Relaxed point defects in LaV3O9 (P21/m)

Each is one defect in a periodic cell, named by the atoms that it adds and removes. Nearby atoms may have rearranged, and its site needn't be the most stable one. Unless it was free, the lattice is the bulk crystal's, which may come from another functional.

F in place of one O atom (FLa6O53V18, charge -1), loosely relaxed in r2SCAN:
78
Lattice="0 -9.4893 0 -6.2628 0 7.3515 -8.6583 0 -7.2804" pbc="T T T"
O -7.711 -9.373 -6.187
O -7.76 -4.884 -6.214
O -7.613 -2.386 -5.302
V -6.869 -4.066 -5.063
V -6.825 -0.705 -5.04
V -10.424 -7.117 -4.706
O -8.776 -7.149 -4.645
O -11.181 -8.609 -4.041
O -6.033 -8.632 -4.044
O -6.21 -5.66 -4.035
O -11.162 -5.613 -4.043
O -7.475 -3.83 -3.197
O -7.598 -0.841 -3.203
O -4.868 -2.422 -2.622
V -3.223 -2.362 -2.565
O -9.915 -2.45 -2.498
V -8.261 -2.376 -2.502
V -6.691 -8.893 -2.249
V -11.8 -5.45 -2.158
V -6.84 -5.481 -2.172
V -11.785 -8.821 -2.149
O -11.023 -7.129 -1.967
O -6.145 -7.145 -1.889
O -3.298 -8.404 -1.594
O -13.299 -5.813 -1.583
O -8.396 -5.779 -1.647
O -3.309 -5.766 -1.614
O -13.273 -8.469 -1.531
F -8.342 -8.539 -1.457
O -5.732 -0.202 -1.192
O -10.925 -4.69 -0.96
O -5.928 -4.68 -1.007
O -10.889 -0.143 -1.014
O -2.924 -2.367 -0.909
O -12.878 -2.38 -0.84
O -7.905 -2.364 -0.846
La -4.594 -7.051 0.011
La -9.554 -7.026 0.028
La -5.396 -2.462 -0.025
La -0.411 -2.351 -0.005
La -14.505 -7.138 0.107
La -10.365 -2.424 0.055
O -12.016 -7.119 0.942
O -7.051 -7.102 0.929
O -2.059 -7.101 0.919
O -4.048 -4.814 1.041
O -9.065 -9.328 1.129
O -4.08 -9.347 1.069
O -9.01 -4.787 1.06
O -6.665 -1 1.532
O -1.667 -3.676 1.635
O -1.694 -1.018 1.593
O -11.626 -3.743 1.695
O -6.609 -3.685 1.68
O -11.609 -1.1 1.69
O -3.941 -2.363 2.011
O -8.882 -2.349 2.056
V -8.119 -4.024 2.245
V -3.162 -4.034 2.221
V -3.185 -0.669 2.206
V -8.123 -0.649 2.225
V -11.666 -7.096 2.597
V -6.721 -7.102 2.579
O -5.07 -7.072 2.591
O -10.017 -7.009 2.603
O -7.424 -8.61 3.27
O -7.464 -5.615 3.258
O -8.723 -3.851 4.125
O -3.799 -3.867 4.106
O -3.799 -0.882 4.097
O -8.757 -0.849 4.127
O -6.18 -2.36 4.756
V -4.53 -2.373 4.788
V -8.078 -8.786 5.154
V -8.068 -5.423 5.15
O -7.304 -7.101 5.351
O -7.19 -4.616 6.309
O -7.186 -0.083 6.32

F in place of one O atom (FLa6O53V18, atomic moments summing to 0.9 μB), loosely relaxed in r2SCAN:
78
Lattice="0 -9.4893 0 -6.2628 0 7.3515 -8.6583 0 -7.2804" pbc="T T T"
O -7.729 -9.389 -6.218
O -7.749 -4.867 -6.221
O -7.615 -2.386 -5.275
V -6.852 -4.077 -5.067
V -6.839 -0.716 -5.083
V -10.407 -7.117 -4.707
O -8.758 -7.141 -4.663
O -6.057 -8.672 -4.045
O -11.155 -8.611 -4.038
O -11.147 -5.614 -4.041
O -6.199 -5.647 -4.045
O -7.451 -3.858 -3.187
O -7.565 -0.852 -3.215
O -4.863 -2.409 -2.598
V -3.217 -2.366 -2.558
O -9.879 -2.43 -2.522
V -8.228 -2.378 -2.523
V -6.686 -8.893 -2.226
V -6.815 -5.466 -2.15
V -11.766 -8.815 -2.143
V -11.776 -5.444 -2.149
O -10.997 -7.124 -1.968
O -6.081 -7.105 -1.938
O -3.288 -8.415 -1.583
O -8.342 -5.757 -1.583
O -3.295 -5.771 -1.596
O -13.246 -8.456 -1.515
F -8.344 -8.487 -1.478
O -13.264 -5.808 -1.549
O -5.744 -0.168 -1.125
O -10.891 -4.681 -0.968
O -5.918 -4.666 -0.992
O -10.865 -0.12 -1.001
O -7.891 -2.362 -0.876
O -2.906 -2.372 -0.906
O -12.864 -2.381 -0.843
La -4.576 -7.071 0.022
La -10.353 -2.409 0.046
La -5.361 -2.433 0.003
La -0.405 -2.36 -0.011
La -14.526 -7.13 0.088
La -9.558 -7.057 0.058
O -7.046 -7.11 0.934
O -2.056 -7.104 0.922
O -12.009 -7.13 0.983
O -9.047 -9.356 1.11
O -4.065 -9.366 1.079
O -9.018 -4.805 1.076
O -4.049 -4.807 1.051
O -1.666 -3.685 1.623
O -11.623 -1.082 1.642
O -6.66 -1.019 1.552
O -1.683 -1.029 1.593
O -11.625 -3.73 1.676
O -6.624 -3.691 1.656
O -3.928 -2.366 2.045
O -8.888 -2.358 2.065
V -8.12 -4.036 2.247
V -3.153 -4.044 2.228
V -8.12 -0.663 2.228
V -3.165 -0.672 2.219
V -11.678 -7.12 2.629
V -6.718 -7.109 2.582
O -5.069 -7.085 2.596
O -10.032 -7.049 2.641
O -7.431 -8.618 3.26
O -7.464 -5.616 3.253
O -8.72 -3.859 4.132
O -3.782 -3.876 4.118
O -8.752 -0.855 4.13
O -3.78 -0.875 4.116
O -6.168 -2.363 4.76
V -4.518 -2.373 4.788
V -8.065 -5.427 5.149
V -8.075 -8.795 5.152
O -7.3 -7.109 5.326
O -7.173 -4.642 6.309
O -7.177 -0.079 6.316

F in place of one O atom (FLa12O107V36, charge +1), loosely relaxed in r2SCAN:
156
Lattice="6.2628 -9.4893 -7.3515 6.2628 9.4893 -7.3515 8.6583 -9.4893 7.2804" pbc="T T T"
O 13.563 -2.361 -12.668
V 10.793 2.367 -12.116
O 10.036 0.877 -11.451
O 13.729 -3.85 -10.606
O 13.634 -0.774 -10.63
O 11.332 -2.391 -9.969
V 12.976 -2.345 -9.965
V 9.412 -5.43 -9.572
V 14.382 -5.426 -9.597
V 9.413 0.679 -9.559
V 9.416 4.05 -9.562
O 10.19 2.365 -9.371
O 7.929 -5.789 -8.956
O 12.893 -5.779 -8.997
O 17.879 -5.785 -9.003
O 7.929 3.692 -8.952
O 7.93 1.038 -8.939
O 10.315 -4.653 -8.415
O 15.283 -4.661 -8.429
O 10.325 -0.109 -8.419
O 8.326 -2.378 -8.269
O 13.314 -2.328 -8.325
La 6.654 -7.114 -7.352
La 11.645 -7.107 -7.386
La 16.611 -7.118 -7.387
La 10.834 -2.388 -7.382
La 6.642 2.367 -7.345
La 11.578 2.429 -7.307
O 14.142 -7.108 -6.476
O 19.136 -7.114 -6.485
O 17.133 -9.393 -6.355
O 9.194 -7.131 -6.436
O 17.139 -4.828 -6.352
O 9.155 2.38 -6.435
O 7.205 -9.373 -6.297
O 12.147 -9.38 -6.323
O 7.193 -4.861 -6.299
O 12.16 -4.824 -6.341
O 7.184 0.082 -6.308
O 12.157 0.131 -6.342
O 7.168 4.654 -6.304
O 14.541 -1.025 -5.87
O 9.568 -10.549 -5.771
O 14.537 -10.522 -5.793
O 19.522 -10.527 -5.812
O 9.575 -3.724 -5.751
O 14.549 -3.701 -5.78
O 9.571 -1.056 -5.768
O 12.287 -11.854 -5.353
O 17.266 -11.853 -5.376
O 12.299 -2.356 -5.377
O 7.319 -2.388 -5.327
V 8.082 -10.195 -5.16
V 13.053 -10.164 -5.174
V 18.037 -10.169 -5.198
V 13.054 -4.047 -5.179
V 8.087 -0.697 -5.155
V 13.072 -0.67 -5.211
V 8.084 -4.067 -5.149
V 8.072 5.428 -5.15
V 9.526 -7.108 -4.799
O 11.167 -7.059 -4.781
V 14.455 -7.107 -4.825
O 16.103 -7.112 -4.8
V 4.515 2.376 -4.768
O 6.163 2.367 -4.751
V 9.471 2.373 -4.785
O 11.121 2.389 -4.766
O 6.181 -7.144 -4.723
O 13.71 -8.606 -4.152
O 13.715 -5.605 -4.155
O 8.881 -8.668 -4.093
O 3.791 -5.621 -4.097
O 8.749 -5.643 -4.103
O 3.768 0.875 -4.113
O 8.752 0.862 -4.133
O 3.778 3.881 -4.11
O 8.73 3.879 -4.131
O 12.44 -13.357 -3.29
O 17.406 -13.359 -3.311
O 12.413 -10.35 -3.284
O 17.411 -10.362 -3.307
O 7.432 -3.885 -3.261
O 12.419 -3.859 -3.296
O 17.419 -3.879 -3.303
O 7.451 -0.869 -3.265
O 12.439 -0.864 -3.31
O 15.018 -11.851 -2.661
O 15.023 -2.376 -2.672
O 10.042 -11.878 -2.638
V 11.692 -11.861 -2.623
V 16.667 -11.861 -2.638
O 5.061 -2.356 -2.617
V 6.706 -2.359 -2.597
O 10.038 -2.363 -2.642
V 11.688 -2.354 -2.629
V 13.1 -14.918 -2.27
V 8.215 -8.805 -2.32
V 13.071 -8.788 -2.265
V 8.053 -5.398 -2.257
V 13.074 -5.42 -2.271
V 13.101 0.688 -2.279
V 3.149 0.686 -2.22
V 8.123 0.692 -2.246
O 13.843 -7.104 -2.086
O 8.89 2.378 -2.076
O 8.799 -7.166 -2.03
O 3.921 2.374 -2.05
O 11.583 -8.417 -1.657
O 11.579 -5.774 -1.667
O 11.618 1.048 -1.661
F 6.597 -8.5 -1.581
O 6.594 -5.828 -1.631
O 1.666 1.048 -1.603
O 6.636 1.048 -1.637
O 9.104 -9.625 -1.246
O 14.005 -14.141 -1.113
O 13.972 -9.564 -1.107
O 4.056 -4.662 -1.05
O 8.973 -4.676 -1.09
O 13.976 -4.643 -1.116
O 4.053 -0.093 -1.066
O 9.025 -0.088 -1.091
O 14.005 -0.088 -1.121
O 12.017 -11.871 -0.974
O 7.034 -2.37 -0.953
O 12.014 -2.354 -0.98
O 2.06 -2.372 -0.921
La 14.519 -11.852 -0.086
La 14.511 -2.369 -0.097
La 9.561 -2.348 -0.052
La 9.581 -11.948 -0.038
La 10.388 -7.075 0.013
La 4.571 -2.375 -0.031
O 7.891 -7.116 0.861
O 12.851 -7.107 0.861
O 10.857 -9.399 0.987
O 5.89 -4.826 1.016
O 10.866 -4.82 0.989
O 13.27 -13.188 1.548
O 13.248 -10.532 1.536
O 13.255 -3.688 1.542
O 3.289 -3.7 1.583
O 8.281 -3.687 1.555
O 11.009 -11.869 1.981
V 11.763 -10.172 2.146
V 11.788 -13.551 2.163
V 6.798 -4.045 2.172
V 11.771 -4.047 2.152
V 8.201 -7.107 2.513
O 9.852 -7.1 2.542
O 7.474 -8.613 3.177
O 7.456 -5.614 3.183
O 11.144 -10.362 4.04
V 10.409 -11.865 4.709
O 7.605 -7.114 5.253

F in place of one O atom (FLa6O53V18, charge +1), loosely relaxed in HSE06:
78
Lattice="0 -9.4893 0 -6.2628 0 7.3515 -8.6583 0 -7.2804" pbc="T T T"
O -7.725 -9.386 -6.196
O -7.745 -4.86 -6.207
O -7.627 -2.382 -5.242
V -6.857 -4.075 -5.076
V -6.849 -0.72 -5.088
V -10.408 -7.12 -4.699
O -8.778 -7.144 -4.664
O -6.045 -8.68 -4.027
O -11.159 -8.607 -4.036
O -6.202 -5.652 -4.042
O -11.143 -5.623 -4.035
O -7.451 -3.867 -3.172
O -7.528 -0.791 -3.196
O -9.815 -2.384 -2.531
O -4.844 -2.394 -2.545
V -3.211 -2.365 -2.544
V -8.194 -2.345 -2.527
V -6.683 -8.809 -2.253
V -6.849 -5.4 -2.193
V -11.759 -8.814 -2.139
V -11.756 -5.441 -2.141
O -6.105 -7.177 -1.972
O -10.978 -7.125 -1.951
O -3.286 -8.431 -1.577
O -8.292 -5.818 -1.573
O -3.294 -5.778 -1.588
O -13.213 -8.456 -1.501
F -8.294 -8.509 -1.517
O -13.217 -5.796 -1.524
O -5.803 -0.127 -1.197
O -10.856 -4.679 -0.991
O -5.933 -4.712 -1.024
O -10.851 -0.11 -1.019
O -12.85 -2.375 -0.852
O -2.881 -2.374 -0.913
O -7.847 -2.342 -0.91
La -10.355 -2.394 0.048
La -0.414 -2.366 -0.025
La -14.549 -7.124 0.052
La -4.518 -7.069 0.084
La -9.595 -7.049 0.089
La -5.318 -2.482 0.063
O -7.055 -7.12 0.932
O -2.069 -7.107 0.947
O -12.013 -7.132 1.003
O -9.042 -9.358 1.111
O -4.068 -9.393 1.085
O -9.038 -4.815 1.097
O -4.049 -4.789 1.074
O -6.686 -1.024 1.533
O -6.668 -3.711 1.64
O -1.682 -3.69 1.625
O -11.653 -1.071 1.638
O -1.704 -1.029 1.595
O -11.659 -3.728 1.659
O -8.897 -2.36 2.045
O -3.918 -2.371 2.057
V -8.143 -4.042 2.245
V -3.141 -4.048 2.242
V -8.125 -0.668 2.215
V -3.162 -0.671 2.223
V -11.685 -7.115 2.625
V -6.745 -7.111 2.568
O -5.114 -7.089 2.595
O -10.065 -7.05 2.648
O -7.461 -8.614 3.246
O -7.497 -5.627 3.246
O -8.738 -3.856 4.131
O -3.748 -3.869 4.13
O -8.75 -0.87 4.125
O -3.764 -0.875 4.12
O -6.126 -2.373 4.761
V -4.497 -2.373 4.793
V -8.09 -8.801 5.145
V -8.086 -5.432 5.144
O -7.321 -7.114 5.326
O -7.19 -4.66 6.284
O -7.188 -0.075 6.287

F in place of one O atom (FLa6O53V18, atomic moments summing to 1 μB), loosely relaxed in HSE06:
78
Lattice="0 -9.4893 0 -6.2628 0 7.3515 -8.6583 0 -7.2804" pbc="T T T"
O -7.733 -9.393 -6.201
O -7.75 -4.868 -6.201
O -7.625 -2.388 -5.289
V -6.857 -4.077 -5.07
V -6.849 -0.718 -5.084
V -10.423 -7.118 -4.708
O -8.793 -7.141 -4.669
O -6.075 -8.666 -4.054
O -11.162 -8.61 -4.036
O -6.212 -5.653 -4.047
O -11.154 -5.619 -4.039
O -7.43 -3.854 -3.186
O -7.549 -0.864 -3.215
O -4.824 -2.405 -2.59
V -3.198 -2.364 -2.551
O -9.833 -2.431 -2.517
V -8.203 -2.383 -2.512
V -6.674 -8.895 -2.223
V -11.763 -8.815 -2.142
V -6.802 -5.465 -2.144
V -11.771 -5.445 -2.149
O -10.992 -7.124 -1.96
O -6.057 -7.099 -1.939
O -3.257 -8.416 -1.575
O -8.304 -5.757 -1.575
O -3.265 -5.77 -1.588
O -13.221 -8.458 -1.512
F -8.325 -8.475 -1.472
O -13.236 -5.806 -1.544
O -5.744 -0.164 -1.127
O -10.892 -4.678 -0.99
O -5.913 -4.663 -1.007
O -10.868 -0.121 -1.024
O -12.849 -2.38 -0.858
O -7.864 -2.357 -0.885
O -2.895 -2.368 -0.915
La -9.557 -7.054 0.049
La -4.577 -7.067 0.022
La -10.343 -2.411 0.047
La -5.359 -2.432 0.015
La -0.412 -2.365 -0.013
La -14.526 -7.128 0.078
O -7.07 -7.112 0.943
O -2.066 -7.108 0.938
O -12.023 -7.132 0.991
O -9.057 -9.358 1.131
O -4.062 -9.365 1.102
O -9.027 -4.803 1.094
O -4.048 -4.812 1.075
O -1.693 -3.688 1.617
O -11.657 -1.082 1.633
O -6.69 -1.016 1.556
O -1.707 -1.029 1.588
O -11.654 -3.731 1.666
O -6.659 -3.69 1.656
O -3.932 -2.367 2.036
O -8.9 -2.357 2.063
V -8.135 -4.036 2.246
V -3.158 -4.045 2.226
V -8.132 -0.663 2.227
V -3.167 -0.674 2.217
V -11.698 -7.121 2.62
O -10.071 -7.054 2.632
V -6.742 -7.107 2.573
O -5.113 -7.086 2.59
O -7.451 -8.61 3.257
O -7.485 -5.622 3.25
O -8.71 -3.853 4.135
O -3.773 -3.873 4.116
O -8.739 -0.858 4.133
O -3.771 -0.878 4.112
O -6.129 -2.363 4.761
V -4.5 -2.374 4.789
V -8.067 -8.795 5.152
V -8.058 -5.426 5.151
O -7.292 -7.108 5.333
O -7.169 -4.642 6.287
O -7.173 -0.08 6.294

F in place of one O atom (FLa6O53V18, charge -1), relaxed in HSE06:
78
Lattice="0 -9.4893 0 -6.2628 0 7.3515 -8.6583 0 -7.2804" pbc="T T T"
O -7.724 -9.381 -6.171
O -7.771 -4.877 -6.187
O -7.625 -2.388 -5.325
V -6.882 -4.056 -5.064
V -6.836 -0.688 -5.032
V -10.44 -7.117 -4.708
O -8.811 -7.141 -4.655
O -6.072 -8.594 -4.094
O -11.183 -8.613 -4.044
O -6.216 -5.655 -4.039
O -11.174 -5.613 -4.049
O -7.462 -3.817 -3.198
O -7.601 -0.886 -3.22
O -4.817 -2.427 -2.635
V -3.195 -2.365 -2.561
O -9.889 -2.446 -2.471
V -8.249 -2.382 -2.492
V -6.662 -8.923 -2.241
V -11.787 -8.817 -2.153
V -11.798 -5.45 -2.163
V -6.795 -5.501 -2.151
O -11.02 -7.127 -1.982
O -6.116 -7.117 -1.868
O -3.244 -8.401 -1.572
O -13.27 -5.811 -1.573
O -8.347 -5.756 -1.626
O -3.255 -5.772 -1.591
O -13.25 -8.466 -1.528
F -8.367 -8.528 -1.453
O -5.686 -0.221 -1.167
O -10.937 -4.686 -0.991
O -5.891 -4.667 -1.019
O -10.909 -0.131 -1.03
O -12.859 -2.379 -0.86
O -2.912 -2.367 -0.922
O -7.897 -2.366 -0.848
La -5.416 -2.418 -0.052
La -4.61 -7.06 0.001
La -9.528 -7.048 -0.013
La -0.398 -2.355 0.011
La -14.501 -7.136 0.112
La -10.356 -2.421 0.065
O -12.038 -7.101 0.925
O -7.076 -7.109 0.948
O -2.066 -7.107 0.936
O -9.07 -9.358 1.148
O -4.068 -9.337 1.105
O -9.012 -4.779 1.079
O -4.049 -4.832 1.073
O -1.711 -3.681 1.613
O -6.7 -1 1.554
O -1.725 -1.023 1.58
O -11.662 -3.745 1.678
O -6.651 -3.679 1.671
O -11.65 -1.102 1.689
O -3.959 -2.363 2.006
O -8.903 -2.353 2.079
V -8.13 -4.025 2.248
V -3.181 -4.033 2.217
V -8.138 -0.657 2.238
V -3.191 -0.678 2.208
V -11.691 -7.085 2.562
V -6.747 -7.104 2.576
O -5.117 -7.079 2.587
O -10.058 -7.026 2.573
O -7.444 -8.604 3.267
O -7.48 -5.62 3.253
O -8.698 -3.853 4.136
O -3.803 -3.87 4.104
O -3.796 -0.882 4.1
O -8.735 -0.849 4.142
O -6.144 -2.358 4.762
V -4.515 -2.373 4.788
V -8.057 -8.786 5.159
V -8.048 -5.427 5.153
O -7.276 -7.103 5.349
O -7.177 -4.617 6.287
O -7.176 -0.085 6.304
